Relaxed structures from a DFT study of an O vacancy near the interface of HfO2/SiO2 on Si(001)

They can include metastable forms and reference structures, such as a clean host or a free molecule. Learned potentials proposed many of the starting structures, and made any amorphous part.

A periodic cell (H4Hf33O129Si122, charge +1, net moment 1 μB), relaxed in r2SCAN:
288
Lattice="10.8885 0 0 0 10.8885 0 1.0762 -0.3654 37.9438" pbc="T T T"
O 2.856 2.732 0.102
O 8.32 8.109 0.162
Si 4.034 3.857 0.272
Si 9.459 9.269 0.255
Si 1.595 1.738 0.402
Si 2.003 7.051 0.369
Si 4.101 9.386 0.399
Si 7.201 6.973 0.483
Si 7.51 1.8 0.556
Si 9.181 3.58 0.587
Si 0.242 8.15 1.533
Si 2.827 0.053 1.596
Si 5.673 2.782 1.638
Si 8.482 0.022 1.702
Si 3.03 5.464 1.708
Si 5.633 8.198 1.726
Si 0.103 2.769 1.835
Si 8.309 5.387 1.781
Si 4.27 1.38 2.962
Si 9.784 6.796 2.987
Si 1.531 9.536 2.987
Si 7.033 9.575 3.035
Si 6.928 4.106 3.145
Si 1.561 4.16 3.059
Si 4.345 6.807 3.115
Si 9.786 1.298 3.178
Si 5.629 0.031 4.373
Si 2.929 2.741 4.365
Si 8.351 2.709 4.428
Si 0.215 5.493 4.43
Si 2.914 8.193 4.374
Si 8.403 8.17 4.359
Si 5.647 5.47 4.522
Si 0.257 10.841 4.482
Si 1.607 1.376 5.78
Si 6.982 1.367 5.772
Si 4.252 4.085 5.792
Si 9.734 4.095 5.766
Si 1.569 6.85 5.773
Si 7.058 6.84 5.796
Si 4.285 9.546 5.754
Si 9.735 9.503 5.785
Si 8.362 0.001 7.107
Si 0.215 2.732 7.125
Si 5.638 2.734 7.13
Si 2.911 5.476 7.127
Si 5.662 8.195 7.131
Si 2.952 0.022 7.152
Si 8.394 5.454 7.156
Si 0.206 8.164 7.155
Si 4.316 1.384 8.518
Si 9.717 1.365 8.471
Si 1.563 4.12 8.487
Si 6.999 4.087 8.493
Si 4.295 6.813 8.488
Si 9.745 6.813 8.531
Si 1.57 9.533 8.495
Si 7.028 9.551 8.499
Si 11.057 -0.016 9.828
Si 8.348 2.712 9.849
Si 2.957 2.789 9.833
Si 5.694 0.03 9.865
Si 11.099 5.449 9.881
Si 5.649 5.451 9.86
Si 2.951 8.184 9.855
Si 8.368 8.182 9.876
Si 1.564 1.385 11.072
Si 9.684 4.091 11.194
Si 1.584 6.826 11.219
Si 6.989 6.821 11.225
Si 4.354 9.542 11.197
Si 7.027 1.363 11.287
Si 4.318 4.109 11.273
Si 9.706 9.542 11.268
Si 2.967 0.092 12.405
Si 11.064 2.664 12.432
Si 2.964 5.518 12.607
Si 8.341 5.467 12.58
Si 5.68 8.188 12.634
Si 11.11 8.18 12.583
Si 8.329 -0.033 12.7
Si 5.678 2.732 12.661
Si 1.529 4.046 13.719
Si 1.668 9.615 13.753
Si 4.279 1.316 13.938
Si 9.788 1.334 13.927
Si 9.734 6.823 13.942
Si 7.015 4.124 14.034
Si 4.25 6.924 14.051
Si 7 9.49 14.163
Si 2.622 2.52 15.074
Si 10.939 5.19 15.082
Si 0.557 0.195 15.168
Si 8.737 2.977 15.192
Si 3.274 8.776 15.23
Si 5.85 5.773 15.309
Si 5.09 10.404 15.252
Si 8.236 7.852 15.467
O 1.569 1.396 15.639
O 9.847 4.093 15.704
O 7.057 6.769 15.781
H 0.837 5.814 16.171
O 3.061 3.342 16.414
O 8.196 2.196 16.53
O 11.182 10.252 16.57
H 5.363 -0.051 16.654
O 5.111 5.418 16.726
O 2.478 8.654 16.702
O 8.895 8.1 16.971
Si 1.267 9.365 17.534
O 6.493 3.571 17.907
Si 7.873 2.732 18.014
Si 2.604 3.398 17.959
O 10.027 5.921 18.023
O 1.08 3.991 18.107
Si 5.322 4.663 18.121
Si 9.776 7.514 18.203
O 11.209 8.261 18.251
O 9.236 3.474 18.541
O 2.69 1.913 18.579
O 3.841 4.219 18.654
Si 10.511 4.504 18.658
O 1.938 10.272 18.703
O 7.445 1.524 18.982
O 5.964 5.589 19.299
Si 2.071 0.772 19.514
O 8.992 7.742 19.652
O 0.593 1.319 19.94
O 6.686 10.09 20.004
O 10.738 4.757 20.242
Si 7.541 0.576 20.263
O 9.138 0.31 20.466
Si 6.409 5.196 20.801
O 2.955 0.569 20.858
Si 10.403 1.072 21.085
O 7.859 4.557 21.114
Si 9.19 8.002 21.238
Hf 6.003 8.809 21.302
O 5.308 4.159 21.433
O 6.389 6.666 21.522
O 10.354 8.969 21.607
O 7.073 1.228 21.662
O 3.26 5.767 21.651
Hf 9.745 4.502 21.848
O 4.162 8.234 21.921
O 10.073 2.455 21.962
O 9.331 6.604 22.122
O 1.554 7.714 22.141
O 7.844 8.579 22.077
O 2.865 3.139 22.15
Si 3.905 4.375 22.166
O 11.016 0.284 22.368
Si 3.011 7.187 22.373
O 5.36 10.3 22.575
Hf 3.196 0.988 22.752
Hf 0.691 9.235 23.126
O 11.361 4.901 23.222
Hf 7.563 6.634 23.339
O 2.586 9.952 23.296
Hf 6.582 0.847 23.537
O 4.905 1.962 23.583
O 1.614 1.765 23.709
O 3.837 4.6 23.825
O 6.458 5.009 23.834
Hf 10.434 1.523 23.994
O 8.42 1.955 24.034
O 8.858 4.849 23.954
Hf 1.882 3.728 24.073
O 3.328 7.206 24.056
O 5.872 7.606 24.064
Hf 4.448 9.186 24.123
Hf 10.384 6.041 24.745
O 11.504 7.767 24.665
O 10.653 10.571 24.745
O 8.733 7.424 24.824
O 6.228 10.141 24.886
Hf 7.491 3.596 25.014
Hf 5.019 5.911 25
O 3.728 0.329 25.068
O 11.043 3.139 25.224
O 6.564 1.679 25.544
Hf 4.53 2.202 25.711
O 2.709 3.073 25.854
O 5.574 4.016 25.945
Hf 2.161 7.404 26.026
O 3.722 8.774 26.051
O 6.672 6.282 26.33
O 3.588 5.935 26.422
O 8.596 9.789 26.517
O 9.932 5.968 26.631
Hf 6.81 -0.236 26.758
O 1.464 0.802 26.83
Hf 8.278 7.612 26.823
Hf 10.508 10.44 26.804
O 8.004 3.774 26.889
O 1.279 9.152 26.865
Hf 3.021 10.501 26.92
O 9.923 1.482 26.977
Hf 0.94 2.731 27.156
O 4.678 0.918 27.352
O 6.516 8.811 27.549
Hf 6.514 4.914 27.895
O 9.957 7.966 28.011
O 1.937 6.929 28.051
O 7.264 1.144 28.18
O 10.393 3.906 28.207
O 2.25 3.785 28.296
Hf 8.879 2.494 28.38
O 4.906 3.691 28.471
Hf 3.368 5.478 28.488
O 8.039 6.185 28.513
Hf 9.971 5.849 28.772
O 5.2 6.41 28.783
O 2.757 9.737 28.87
O 10.608 10.354 28.869
Hf 0.822 8.531 28.986
Hf 5.596 1.896 29.211
O 0.922 1.872 29.329
O 7.316 3.487 29.389
Hf 5.748 8.345 29.389
O 5.405 10.487 29.63
O 3.728 1.517 29.885
O 11.078 6.945 30.098
Hf 2.347 2.977 30.199
O 9.279 1.889 30.263
O 2.868 5.124 30.353
O 7.359 8.186 30.361
Hf 3.604 10.376 30.526
Hf 10.899 0.501 30.598
O 9.547 4.683 30.721
O 4.394 8.482 30.877
O 0.902 9.374 30.883
O 5.852 2.516 31.223
Hf 7.931 3.259 31.405
O 1.939 0.871 31.589
O 1.05 3.688 31.651
Si 7.704 8.401 31.93
O 3.509 3.4 32.039
Si 10.576 4.513 31.953
O 7.059 4.942 32.054
O 9.169 7.841 32.172
Hf 11.161 7.879 32.159
O 9.874 0.107 32.272
O 2.392 7.223 32.25
O 7.463 9.955 32.281
Si 4.829 2.611 32.503
Hf 2.517 5.197 32.466
O 7.797 1.707 32.604
O 11.236 5.824 32.61
O 3.198 9.848 32.681
O 4.251 1.122 32.845
O 6.492 7.597 32.752
Si 8.396 0.249 32.916
O 4.712 5.953 32.927
Si 2.737 0.487 32.986
O 9.735 3.605 33.04
Hf 4.047 7.963 32.973
Si 6.364 5.942 33.088
O 5.434 3.322 33.833
O 11.174 8.736 33.927
O 1.911 0.786 34.299
O 2.428 5.209 34.413
O 8.236 0.066 34.531
O 7.172 5.833 34.494
Si 9.964 3.442 34.716
O 3.398 7.621 34.808
O 11.493 2.889 35.035
O 8.765 2.51 35.22
O 9.238 7.471 35.217
O 3.471 2.548 35.292
O 9.622 4.919 35.256
Si 1.941 1.966 35.432
Si 5.099 2.804 35.37
Si 2.422 6.458 35.447
Si 10.73 8.147 35.364
O 6.179 1.57 35.499
Si 8.469 6.063 35.468
Si 7.792 1.243 35.553
O 11.8 6.983 35.701
O 5.43 3.813 36.603
O 10.795 9.229 36.595
O 1.852 1.278 36.89
O 2.848 5.892 36.902
O 8.148 0.79 37.045
O 7.852 5.995 36.962
H 5.825 9.59 37.128
H 10.732 3.63 37.193
O 4.096 7.884 37.859

A periodic cell (H4Hf33O129Si122, charge +2), relaxed in r2SCAN:
288
Lattice="10.8885 0 0 0 10.8885 0 1.0762 -0.3654 37.9438" pbc="T T T"
O 2.841 2.725 0.086
O 8.312 8.099 0.162
Si 4.021 3.846 0.282
Si 9.444 9.264 0.29
Si 1.586 1.728 0.413
Si 1.988 7.049 0.394
Si 4.087 9.378 0.411
Si 7.184 6.976 0.508
Si 7.492 1.784 0.573
Si 9.159 3.566 0.601
Si 2.813 0.044 1.607
Si 5.656 2.771 1.65
Si 0.227 8.144 1.557
Si 8.463 0.013 1.727
Si 3.017 5.454 1.718
Si 5.616 8.197 1.746
Si 0.09 2.76 1.842
Si 8.293 5.379 1.79
Si 4.253 1.371 2.976
Si 9.767 6.785 3.001
Si 1.518 9.53 3.003
Si 1.546 4.151 3.068
Si 4.33 6.797 3.128
Si 7.015 9.567 3.057
Si 9.774 1.292 3.192
Si 6.912 4.097 3.154
Si 5.611 0.024 4.389
Si 2.912 2.732 4.376
Si 8.336 2.702 4.438
Si 0.2 5.483 4.442
Si 2.9 8.183 4.386
Si 8.388 8.159 4.374
Si 5.633 5.459 4.534
Si 0.243 10.834 4.496
Si 1.593 1.367 5.793
Si 6.967 1.36 5.783
Si 4.237 4.075 5.801
Si 9.719 4.085 5.777
Si 1.554 6.84 5.783
Si 7.043 6.829 5.808
Si 4.27 9.536 5.767
Si 9.721 9.493 5.797
Si 8.347 -0.007 7.114
Si 5.621 2.724 7.141
Si 11.088 2.722 7.135
Si 2.897 5.466 7.135
Si 5.647 8.184 7.141
Si 2.936 0.011 7.164
Si 8.379 5.444 7.167
Si 11.08 8.154 7.165
Si 4.3 1.372 8.529
Si 9.702 1.354 8.48
Si 1.549 4.11 8.493
Si 6.984 4.076 8.501
Si 4.279 6.803 8.496
Si 9.732 6.802 8.541
Si 1.555 9.522 8.505
Si 7.014 9.542 8.505
Si 11.041 -0.027 9.837
Si 2.938 2.777 9.842
Si 5.681 0.017 9.874
Si 8.332 2.701 9.856
Si 5.633 5.44 9.866
Si 11.088 5.437 9.888
Si 2.935 8.172 9.863
Si 8.356 8.177 9.88
Si 1.544 1.375 11.084
Si 9.673 4.078 11.197
Si 1.57 6.814 11.228
Si 6.977 6.815 11.221
Si 4.339 9.528 11.204
Si 7.016 1.35 11.293
Si 4.301 4.096 11.277
Si 9.692 9.532 11.279
Si 2.955 0.081 12.408
Si 11.038 2.646 12.448
Si 2.949 5.501 12.613
Si 8.336 5.466 12.569
Si 5.667 8.172 12.636
Si 11.095 8.167 12.592
Si 8.317 -0.042 12.712
Si 5.664 2.72 12.66
Si 1.508 4.031 13.723
Si 1.658 9.601 13.755
Si 4.269 1.304 13.94
Si 9.766 1.321 13.961
Si 7.013 4.122 14.01
Si 9.717 6.81 13.952
Si 4.247 6.899 14.052
Si 6.983 9.477 14.164
Si 2.609 2.504 15.067
Si 10.92 5.173 15.089
Si 0.554 0.178 15.178
Si 8.706 2.984 15.203
Si 3.275 8.751 15.214
Si 5.857 5.749 15.304
Si 5.076 10.39 15.253
Si 8.213 7.845 15.47
O 1.562 1.381 15.652
O 9.832 4.077 15.74
O 7.043 6.757 15.812
H 0.825 5.802 16.172
O 3.048 3.333 16.409
O 8.081 2.255 16.54
O 11.196 10.231 16.586
H 5.343 -0.073 16.66
O 5.136 5.322 16.713
O 2.482 8.601 16.688
O 8.879 8.121 16.977
Si 1.285 9.322 17.517
Si 2.564 3.388 17.939
O 9.961 5.908 17.977
Si 7.819 2.704 18.056
O 6.435 3.537 18.133
O 1.03 3.96 18.074
Si 5.266 4.657 18.153
Si 9.772 7.507 18.178
O 11.222 8.221 18.244
O 2.661 1.905 18.57
O 9.196 3.44 18.575
Si 10.463 4.493 18.598
O 3.772 4.231 18.662
O 1.984 10.215 18.692
O 7.475 1.418 18.971
O 5.842 5.671 19.306
Si 2.05 0.735 19.466
O 9.038 7.746 19.663
O 11.414 1.213 19.822
O 6.606 10.004 20.051
O 10.704 4.796 20.176
Si 7.509 0.47 20.25
O 9.098 0.122 20.464
Si 6.339 5.246 20.777
O 2.894 0.584 20.851
Si 10.354 0.976 20.977
O 7.795 4.603 21.031
Si 9.224 8.029 21.233
O 5.285 4.189 21.447
Hf 5.924 8.76 21.383
O 7.081 1.163 21.649
O 6.357 6.675 21.567
Hf 9.655 4.387 21.698
O 3.192 5.758 21.716
O 10.44 8.917 21.671
O 9.962 2.375 21.789
O 3.995 8.223 21.862
O 9.407 6.607 22.136
O 7.871 8.552 22.079
O 2.893 3.126 22.172
Si 3.891 4.379 22.193
O 11.042 0.316 22.299
Si 2.937 7.157 22.471
O 1.353 7.418 22.567
O 5.322 10.294 22.619
Hf 3.199 1.041 22.715
O 11.356 4.685 22.935
Hf 0.69 9.396 23.214
O 2.594 9.953 23.286
Hf 7.616 6.653 23.373
Hf 6.594 0.856 23.534
O 4.927 1.969 23.594
O 1.625 1.79 23.697
O 6.515 5.044 23.841
Hf 10.441 1.618 23.867
O 3.857 4.603 23.858
O 8.983 4.91 23.911
O 8.424 2.033 23.965
Hf 10.71 6.328 24.005
O 5.904 7.666 24.028
Hf 1.856 3.794 24.145
O 3.381 7.241 24.117
Hf 4.436 9.235 24.208
O 10.609 -0.193 24.704
O 11.438 8.085 24.804
O 8.864 7.282 24.919
O 6.27 10.167 24.917
Hf 7.592 3.662 24.971
Hf 5.029 5.949 24.995
O 3.753 0.317 25.095
O 11.048 3.047 25.231
O 1.214 5.611 25.263
O 6.628 1.709 25.541
Hf 4.576 2.234 25.698
O 2.739 3.048 25.885
O 5.634 4.046 25.938
Hf 2.117 7.349 26.064
O 3.704 8.778 26.105
O 6.65 6.369 26.311
O 3.674 5.966 26.468
O 8.648 9.803 26.581
Hf 6.844 -0.15 26.773
Hf 8.218 7.696 26.82
Hf 10.571 10.511 26.772
O 1.496 0.816 26.856
O 8.065 3.863 26.861
O 1.299 9.187 26.941
Hf 3.06 10.507 26.963
O 9.959 1.519 27.081
Hf 0.959 2.751 27.156
O 4.752 0.924 27.342
O 6.521 8.886 27.567
O 10.104 7.522 27.716
Hf 6.507 4.935 27.843
O 10.391 4.103 28.141
O 2.028 6.962 28.107
O 7.299 1.234 28.191
O 2.248 3.799 28.316
Hf 8.89 2.581 28.4
O 4.917 3.715 28.442
O 8.044 6.234 28.42
Hf 3.412 5.474 28.513
O 5.242 6.429 28.814
O 10.538 10.228 28.843
O 2.781 9.756 28.923
Hf 9.902 5.856 29.007
Hf 0.892 8.539 28.984
Hf 5.593 1.926 29.213
O 0.861 1.903 29.312
O 7.332 3.583 29.39
Hf 5.754 8.368 29.406
O 5.434 10.547 29.656
O 3.707 1.555 29.849
O 11.053 7.029 30.138
Hf 2.308 2.991 30.22
O 9.273 1.952 30.268
O 2.864 5.123 30.367
O 7.384 8.182 30.354
Hf 10.876 0.479 30.569
Hf 3.646 10.428 30.569
O 9.539 4.736 30.805
O 4.434 8.535 30.908
O 0.911 9.406 30.877
O 5.842 2.542 31.215
Hf 7.91 3.273 31.433
O 1.902 0.905 31.567
O 1.031 3.722 31.681
Si 7.71 8.406 31.936
O 3.493 3.407 32.044
Si 10.574 4.541 32.045
O 7.045 4.956 32.067
O 9.854 0.114 32.231
O 2.398 7.25 32.249
O 9.182 7.859 32.169
Hf 11.178 7.936 32.208
O 7.457 9.96 32.274
Si 4.813 2.613 32.499
Hf 2.533 5.221 32.489
O 7.781 1.709 32.598
O 11.238 5.871 32.647
O 3.143 9.861 32.681
O 4.223 1.107 32.765
O 6.499 7.607 32.753
Si 8.385 0.254 32.916
O 4.703 5.977 32.937
Si 2.69 0.506 32.975
Hf 4.04 7.992 33.006
O 9.715 3.623 33.089
Si 6.357 5.958 33.106
O 5.424 3.3 33.831
O 11.146 8.791 33.959
O 1.875 0.815 34.285
O 2.43 5.223 34.425
O 8.247 0.073 34.526
O 7.162 5.844 34.507
Si 9.948 3.451 34.776
O 3.384 7.633 34.819
O 11.483 2.906 35.057
O 8.745 2.509 35.242
O 9.221 7.484 35.219
O 3.464 2.534 35.273
O 9.602 4.932 35.293
Si 1.929 1.972 35.449
Si 5.093 2.787 35.38
Si 10.707 8.169 35.394
O 6.17 1.548 35.487
Si 8.45 6.081 35.498
Si 2.406 6.468 35.469
Si 7.784 1.231 35.57
O 11.782 6.995 35.677
O 5.426 3.798 36.603
O 10.784 9.236 36.625
O 1.846 1.265 36.89
O 2.818 5.898 36.917
O 7.818 6.015 36.979
O 8.136 0.769 37.055
H 5.809 9.579 37.137
H 10.699 3.607 37.2
O 4.082 7.875 37.864

A periodic cell (H4Hf33O129Si122, charge +1, net moment 1 μB), relaxed in r2SCAN:
288
Lattice="10.8885 0 0 0 10.8885 0 1.0762 -0.3654 37.9438" pbc="T T T"
O 2.847 2.731 0.116
O 8.314 8.106 0.192
Si 4.028 3.853 0.284
Si 9.45 9.267 0.293
Si 1.589 1.731 0.414
Si 1.994 7.05 0.387
Si 4.094 9.384 0.419
Si 7.187 6.977 0.511
Si 7.497 1.786 0.569
Si 9.165 3.568 0.606
Si 2.817 0.049 1.612
Si 0.233 8.143 1.556
Si 8.467 0.016 1.729
Si 5.662 2.773 1.651
Si 3.02 5.458 1.72
Si 0.092 2.759 1.848
Si 8.295 5.379 1.795
Si 5.62 8.197 1.752
Si 4.258 1.374 2.977
Si 9.771 6.786 3.002
Si 1.521 9.53 3.003
Si 1.549 4.152 3.069
Si 4.331 6.798 3.132
Si 7.019 9.569 3.059
Si 9.775 1.293 3.197
Si 6.915 4.096 3.157
Si 5.613 0.024 4.39
Si 2.914 2.733 4.377
Si 8.337 2.702 4.442
Si 0.202 5.482 4.443
Si 2.9 8.184 4.389
Si 8.39 8.159 4.374
Si 5.633 5.459 4.535
Si 0.244 10.832 4.496
Si 1.594 1.366 5.792
Si 6.968 1.359 5.785
Si 4.237 4.074 5.803
Si 9.72 4.085 5.779
Si 1.555 6.84 5.784
Si 7.044 6.828 5.808
Si 4.271 9.536 5.768
Si 9.722 9.492 5.798
Si 8.348 -0.01 7.115
Si 5.62 2.722 7.142
Si 11.087 2.72 7.135
Si 2.896 5.465 7.135
Si 5.647 8.182 7.141
Si 2.935 0.009 7.164
Si 8.378 5.442 7.168
Si 11.08 8.152 7.166
Si 4.298 1.37 8.529
Si 9.701 1.352 8.481
Si 1.548 4.107 8.492
Si 6.982 4.074 8.501
Si 4.278 6.801 8.497
Si 9.73 6.8 8.541
Si 1.554 9.52 8.505
Si 7.014 9.539 8.505
Si 11.039 -0.032 9.837
Si 2.935 2.774 9.84
Si 5.679 0.013 9.872
Si 8.329 2.698 9.855
Si 5.631 5.436 9.867
Si 11.085 5.433 9.887
Si 2.933 8.17 9.863
Si 8.353 8.171 9.879
Si 1.541 1.372 11.081
Si 9.668 4.075 11.196
Si 1.567 6.809 11.226
Si 6.975 6.81 11.222
Si 4.338 9.525 11.203
Si 7.011 1.346 11.292
Si 4.298 4.092 11.276
Si 9.688 9.527 11.277
Si 2.954 0.08 12.404
Si 11.03 2.641 12.443
Si 2.943 5.496 12.611
Si 8.332 5.461 12.572
Si 5.665 8.166 12.636
Si 11.089 8.16 12.589
Si 8.31 -0.05 12.709
Si 5.659 2.716 12.66
Si 1.498 4.027 13.716
Si 1.657 9.595 13.742
Si 4.262 1.302 13.942
Si 9.759 1.314 13.954
Si 7.007 4.114 14.011
Si 9.712 6.806 13.955
Si 4.245 6.89 14.05
Si 6.978 9.47 14.165
Si 2.596 2.503 15.064
Si 10.912 5.164 15.09
Si 0.546 0.167 15.164
Si 8.694 2.968 15.205
Si 3.269 8.743 15.204
Si 5.07 10.384 15.25
Si 5.849 5.737 15.309
Si 8.209 7.839 15.477
O 1.553 1.371 15.634
O 9.822 4.066 15.722
O 7.036 6.75 15.801
H 0.818 5.79 16.172
O 3.015 3.346 16.397
O 8.072 2.229 16.532
O 11.183 10.209 16.559
H 5.336 -0.081 16.656
O 5.13 5.306 16.71
O 2.469 8.584 16.665
O 8.87 8.115 16.977
Si 1.275 9.308 17.502
Si 2.538 3.388 17.935
O 9.943 5.901 17.972
Si 7.804 2.676 18.056
O 6.408 3.494 18.101
O 1.007 3.964 18.069
Si 5.257 4.632 18.153
Si 9.762 7.5 18.188
O 11.218 8.204 18.221
O 2.632 1.895 18.533
O 9.176 3.433 18.546
O 3.755 4.22 18.648
Si 10.439 4.488 18.614
O 1.978 10.212 18.654
O 7.476 1.389 18.968
O 5.844 5.639 19.295
Si 2.036 0.727 19.445
O 9.043 7.761 19.662
O 11.398 1.192 19.799
O 6.593 9.984 20.053
O 10.671 4.782 20.183
Si 7.505 0.44 20.259
O 9.099 0.096 20.457
O 2.898 0.571 20.807
Si 6.327 5.226 20.78
Si 10.352 0.956 20.974
O 7.777 4.562 21.003
Si 9.207 8.025 21.245
O 5.267 4.17 21.435
Hf 5.887 8.748 21.4
O 7.089 1.147 21.647
O 6.353 6.654 21.559
Hf 9.621 4.362 21.721
O 3.172 5.728 21.726
O 3.958 8.187 21.712
O 10.419 8.906 21.709
O 9.954 2.354 21.775
O 2.87 3.111 22.138
O 9.384 6.587 22.107
O 7.855 8.538 22.076
Si 3.877 4.353 22.195
O 11.071 0.31 22.283
Si 2.943 7.157 22.438
O 1.354 7.419 22.553
O 5.296 10.278 22.622
Hf 3.197 1.026 22.68
O 11.34 4.681 22.911
Hf 0.714 9.397 23.223
O 2.627 9.947 23.289
Hf 7.607 6.649 23.377
Hf 6.596 0.847 23.543
O 4.894 1.938 23.533
O 1.642 1.776 23.701
O 6.494 5.038 23.836
Hf 10.445 1.603 23.872
O 3.857 4.557 23.864
O 8.964 4.891 23.869
O 8.432 2.024 23.963
Hf 10.711 6.346 23.969
O 5.901 7.679 24.004
Hf 1.827 3.794 24.131
O 3.407 7.24 24.068
Hf 4.46 9.262 24.279
O 10.643 -0.197 24.704
O 11.444 8.091 24.8
O 8.897 7.272 24.871
O 6.333 10.157 24.895
Hf 7.569 3.65 24.968
Hf 5.014 5.958 24.99
O 3.812 0.294 25.144
O 11.037 3.033 25.217
O 1.193 5.611 25.234
O 6.568 1.76 25.479
Hf 4.533 2.295 25.641
O 2.695 3.095 25.882
O 5.612 4.075 25.962
Hf 2.081 7.343 26.087
O 3.648 8.722 26.093
O 6.666 6.383 26.274
O 3.652 5.964 26.463
O 8.665 9.777 26.593
Hf 6.638 -0.182 26.82
O 8.06 3.865 26.849
Hf 8.282 7.719 26.803
Hf 10.552 10.499 26.779
O 1.553 0.817 26.907
O 1.301 9.19 26.97
Hf 3.143 10.486 27.009
O 9.99 1.519 27.083
Hf 0.978 2.728 27.156
O 4.708 1.18 27.358
O 6.663 8.787 27.61
O 10.154 7.498 27.713
Hf 6.52 4.991 27.826
O 10.391 4.089 28.145
O 2.014 6.955 28.126
O 7.275 1.254 28.169
O 2.258 3.791 28.334
Hf 8.869 2.562 28.366
O 8.073 6.23 28.417
O 4.919 3.833 28.502
Hf 3.423 5.478 28.519
O 5.237 6.477 28.798
O 10.537 10.231 28.86
Hf 9.924 5.845 29
Hf 0.895 8.547 28.996
O 2.769 9.748 28.976
Hf 5.59 2.012 29.16
O 0.869 1.905 29.347
O 7.329 3.596 29.377
Hf 5.789 8.384 29.386
O 5.436 10.544 29.557
O 3.741 1.577 29.892
Hf 2.316 2.991 30.23
O 11.04 7.038 30.163
O 9.256 1.952 30.254
O 2.86 5.14 30.378
O 7.393 8.167 30.387
Hf 10.874 0.485 30.567
Hf 3.69 10.446 30.566
O 9.547 4.734 30.818
O 4.49 8.573 30.943
O 0.885 9.415 30.902
O 5.852 2.573 31.218
Hf 7.907 3.281 31.405
O 1.914 0.911 31.578
O 1.043 3.731 31.699
Si 7.708 8.424 31.956
O 3.499 3.424 32.065
Si 10.582 4.547 32.055
O 7.069 4.975 32.076
O 9.857 0.141 32.248
O 2.408 7.265 32.248
O 9.178 7.887 32.225
Hf 11.172 7.943 32.205
O 7.451 9.984 32.276
Si 4.825 2.632 32.497
Hf 2.534 5.235 32.479
O 7.785 1.738 32.614
O 11.242 5.878 32.661
O 3.164 9.875 32.697
O 4.24 1.128 32.788
O 6.507 7.626 32.795
Si 8.384 0.278 32.912
O 4.717 5.986 32.942
Si 2.706 0.518 32.975
Hf 4.055 8.005 32.992
O 9.738 3.629 33.112
Si 6.37 5.971 33.111
O 5.432 3.316 33.84
O 11.17 8.792 33.976
O 1.896 0.827 34.292
O 2.437 5.232 34.428
O 8.245 0.086 34.528
O 7.175 5.844 34.519
Si 9.962 3.458 34.782
O 3.401 7.646 34.827
O 11.494 2.912 35.087
O 9.238 7.485 35.247
O 3.475 2.549 35.304
O 8.764 2.518 35.27
O 9.616 4.934 35.323
Si 5.102 2.803 35.379
Si 10.728 8.169 35.398
O 6.18 1.567 35.508
Si 1.941 1.979 35.452
Si 8.462 6.082 35.502
Si 2.426 6.479 35.461
Si 7.792 1.243 35.57
O 11.804 7.005 35.714
O 5.431 3.808 36.616
O 10.788 9.24 36.638
O 1.857 1.268 36.898
O 2.842 5.9 36.915
O 7.824 6.02 36.987
O 8.139 0.767 37.059
H 5.82 9.587 37.149
H 10.722 3.62 37.217
O 4.088 7.883 37.881
